Relaxed surfaces of ScSnCd2 (P4/mmm)

Miller indices refer to the conventional cell with roughly a = 4.3 Å, c = 4.5 Å. A slab's termination, or an adsorbate's site, needn't be the most stable one. Unless it was free, the lattice is the bulk crystal's, which may come from another functional.

A (111) slab (12 Cd, 6 Sc and 6 Sn atoms), relaxed in r2SCAN+rVV10:
24
Lattice="6.0798 0 0 3.0399 5.5337 0 0 0 27.6006" pbc="T T F"
Cd 1.524 2.668 7.244
Cd 4.556 2.668 7.244
Sn 6.08 5.469 7.266
Sc 3.04 5.42 7.603
Cd 1.546 1.031 9.95
Cd 4.533 1.031 9.95
Sn 3.04 3.749 9.998
Sc 6.08 3.767 9.958
Sn 6.08 2.2 12.53
Cd 4.555 4.945 12.502
Cd 7.605 4.945 12.502
Sc 3.04 2.182 12.566
Sc 6.08 0.536 15.034
Sn 3.04 0.518 15.07
Cd 4.555 3.307 15.099
Cd 7.605 3.307 15.099
Sn 3.04 4.502 17.602
Sc 6.08 4.484 17.643
Cd 1.494 1.687 17.65
Cd 4.586 1.687 17.65
Sc 3.04 2.831 19.998
Sn 6.08 2.782 20.335
Cd 1.516 0.05 20.356
Cd 4.564 0.05 20.356

A (001) slab (6 Cd, 3 Sc and 3 Sn atoms), relaxed in r2SCAN+rVV10 with the first 4 atoms held:
12
Lattice="4.299 0 0 0 4.299 0 0 0 26.4599" pbc="T T F"
Sc 0 0 12.074
Sn 2.15 2.15 12.074
Cd 2.15 0 14.386
Cd 0 2.15 14.386
Sn 2.15 2.15 7.371
Sc 0 0 7.477
Cd 2.15 0 9.72
Cd 0 2.15 9.72
Sn 2.15 2.15 16.688
Sc 0 0 16.75
Cd 2.15 0 19.194
Cd 0 2.15 19.194

A (110) slab (20 Cd, 10 Sc and 10 Sn atoms), relaxed in r2SCAN+rVV10:
40
Lattice="6.0798 0 0 0 9.2479 0 0 0 30.0994" pbc="T T F"
Cd 1.456 6.936 7.591
Cd 4.624 6.936 7.591
Sn 3.04 4.636 8.81
Sn 3.04 9.236 8.81
Sc 0 4.728 9.133
Sc 0 9.144 9.133
Cd 1.516 2.312 10.227
Cd 4.564 2.312 10.227
Cd 1.578 6.936 10.569
Cd 4.501 6.936 10.569
Sc 3.04 0.044 12.021
Sc 3.04 4.58 12.021
Sn 0 0.033 12.05
Sn 0 4.591 12.05
Cd 1.523 2.312 13.478
Cd 4.556 2.312 13.478
Cd 1.509 6.936 13.551
Cd 4.571 6.936 13.551
Sc 0 0 15.05
Sn 3.04 0 15.05
Sc 0 4.624 15.05
Sn 3.04 4.624 15.05
Cd 1.509 2.312 16.548
Cd 4.571 2.312 16.548
Cd 1.523 6.936 16.621
Cd 4.556 6.936 16.621
Sn 0 4.657 18.049
Sn 0 9.215 18.049
Sc 3.04 4.668 18.079
Sc 3.04 9.204 18.079
Cd 1.578 2.312 19.53
Cd 4.501 2.312 19.53
Cd 1.516 6.936 19.872
Cd 4.564 6.936 19.872
Sc 0 0.104 20.966
Sc 0 4.52 20.966
Sn 3.04 0.012 21.289
Sn 3.04 4.612 21.289
Cd 1.456 2.312 22.508
Cd 4.624 2.312 22.508

A (112) slab (28 Cd, 14 Sc and 14 Sn atoms), relaxed in r2SCAN+rVV10:
56
Lattice="6.0798 0 0 0 15.2767 0 0 0 27.7816" pbc="T T F"
Sn 3.04 15.273 7.446
Sc 0 15.129 7.654
Cd 1.516 2.507 8.255
Cd 4.564 2.507 8.255
Cd 1.597 10.175 8.388
Cd 4.483 10.175 8.388
Sn 0 5.138 9.081
Sn 0 12.697 9.182
Sc 3.04 12.801 9.296
Sc 3.04 5.054 9.375
Cd 1.546 7.699 9.902
Cd 4.534 7.699 9.902
Cd 1.534 0.113 10.247
Cd 4.546 0.113 10.247
Sc 0 2.716 11.122
Sc 0 10.378 11.105
Sn 3.04 2.703 11.15
Sn 3.04 10.431 11.203
Cd 1.487 5.371 11.96
Cd 4.593 5.371 11.96
Cd 1.51 13.018 12.08
Cd 4.569 13.018 12.08
Sn 0 7.982 12.866
Sc 3.04 7.969 12.866
Sn 0 0.37 13.032
Sc 3.04 0.356 13.041
Cd 1.52 2.989 13.891
Cd 4.56 2.989 13.891
Cd 1.52 10.627 13.891
Cd 4.56 10.627 13.891
Sc 0 5.622 14.74
Sn 3.04 5.608 14.749
Sc 0 13.286 14.915
Sn 3.04 13.272 14.915
Cd 1.53 8.237 15.702
Cd 4.55 8.237 15.702
Cd 1.553 0.606 15.822
Cd 4.527 0.606 15.822
Sn 0 3.275 16.631
Sn 0 10.824 16.579
Sc 3.04 3.262 16.659
Sc 3.04 10.877 16.676
Cd 1.506 5.865 17.534
Cd 4.574 5.865 17.534
Cd 1.494 13.556 17.88
Cd 4.586 13.556 17.88
Sc 0 0.924 18.407
Sc 0 8.453 18.485
Sn 3.04 8.557 18.599
Sn 3.04 0.84 18.701
Cd 1.443 11.08 19.394
Cd 4.637 11.08 19.394
Cd 1.524 3.471 19.527
Cd 4.556 3.471 19.527
Sc 3.04 6.126 20.128
Sn 0 5.982 20.335
